Relaxed point defects in KBa7Sb3Te3 (R3)

Each is one defect in a periodic cell, named by the atoms that it adds and removes. Nearby atoms may have rearranged, and its site needn't be the most stable one. Unless it was free, the lattice is the bulk crystal's, which may come from another functional.

One Te vacancy (Ba35K5Sb15Te14), relaxed in r2SCAN+rVV10:
69
Lattice="7.3525 -12.7348 0 -14.7049 0 0 14.7049 -8.4899 -15.1501" pbc="T T T"
Sb 8.27 -15.483 -14.316
Sb 4.514 -12.147 -14.321
Sb 9.269 -10.573 -14.323
Ba 17.302 -19.739 -14.071
Ba 11.003 -17.867 -14.06
Ba 15.793 -13.337 -14.075
K 0.008 -8.503 -13.841
Te 13.764 -19.67 -12.888
Te 17.485 -16.433 -12.906
Te 12.843 -14.835 -12.903
Ba 6.351 -17.733 -12.536
Ba 7.349 -12.736 -12.465
Ba 12.171 -11.1 -12.542
Ba 3.519 -9.368 -12.53
Sb 0.902 -11.234 -11.293
Sb 11.839 -7.9 -11.306
Sb 1.919 -6.334 -11.275
Ba 9.962 -15.503 -11.039
Ba 3.633 -13.597 -11.029
Ba 8.434 -9.091 -11.036
K 14.691 -16.988 -10.805
Te 6.406 -15.399 -9.892
Te 10.138 -12.197 -9.873
Te 5.48 -10.574 -9.852
Ba 3.511 -17.848 -9.509
Ba 13.7 -13.488 -9.506
Ba -0.069 -8.484 -9.473
Ba 4.814 -6.88 -9.458
Sb 11.851 -16.416 -8.258
Sb 1.915 -14.783 -8.252
Sb 8.267 -6.988 -8.264
Ba 2.593 -11.188 -8
Ba -3.708 -9.364 -8.003
Ba 1.052 -4.811 -8.037
K 7.353 -12.738 -7.78
Te -0.92 -11.157 -6.854
Te -1.877 -6.335 -6.853
Ba 4.82 -15.331 -6.475
Ba 10.877 -13.623 -6.472
Ba 6.412 -9.263 -6.459
Ba -7.357 -4.248 -6.404
Sb 8.27 -15.488 -5.238
Sb 4.513 -12.131 -5.235
Sb 9.299 -10.584 -5.218
Ba 1.094 -13.328 -4.98
Ba -4.736 -7.006 -4.973
Ba 3.643 -5.179 -5.007
K 0.085 -8.476 -4.81
Te -1.855 -14.852 -3.827
Te 6.439 -6.931 -3.797
Te -4.562 -3.704 -3.816
Ba -0.993 -5.012 -3.46
Ba 7.358 -12.741 -3.374
Ba -2.5 -11.089 -3.447
Ba 3.582 -9.384 -3.383
Sb 0.927 -11.231 -2.202
Sb -2.827 -7.905 -2.201
Sb 1.934 -6.343 -2.221
Ba 2.622 -2.777 -1.968
Ba 3.656 -13.621 -1.944
Ba -6.252 -9.096 -1.942
K -7.347 -4.243 -1.719
Te -4.554 -12.205 -0.787
Te 5.512 -10.606 -0.76
Te -0.924 -2.692 -0.793
Ba -9.868 -6.844 -0.409
Ba -3.828 -5.129 -0.418
Ba -8.354 -0.753 -0.42
Ba -0.002 -8.49 -0.347
